Relaxed surfaces of N3Ni8Zn2 (Cmmm)

Miller indices refer to the conventional cell with roughly a = 3.8 Å, b = 18.8 Å, c = 3.7 Å. A slab's termination, or an adsorbate's site, needn't be the most stable one. Unless it was free, the lattice is the bulk crystal's, which may come from another functional.

A (010) slab (6 N, 16 Ni and 4 Zn atoms), relaxed in r2SCAN:
26
Lattice="3.6938 0 0 0 3.7639 0 0 0 30.9284" pbc="T T F"
N 0 1.882 6.976
Ni 0 0 7.129
Ni 1.847 1.882 7.133
Zn 1.847 0 8.881
Ni 0 1.882 8.872
Ni 0 0 10.748
N 0 1.882 10.742
Ni 1.847 1.882 10.722
Zn 1.847 0 12.605
Ni 0 1.882 12.609
Ni 0 0 14.445
N 0 1.882 14.457
Ni 1.847 1.882 14.492
Ni 1.847 0 16.436
N 0 0 16.471
Ni 0 1.882 16.484
Ni 0 0 18.319
Zn 1.847 1.882 18.324
N 0 0 20.187
Ni 1.847 0 20.207
Ni 0 1.882 20.181
Zn 1.847 1.882 22.047
Ni 0 0 22.057
Ni 1.847 0 23.795
Ni 0 1.882 23.8
N 0 0 23.953
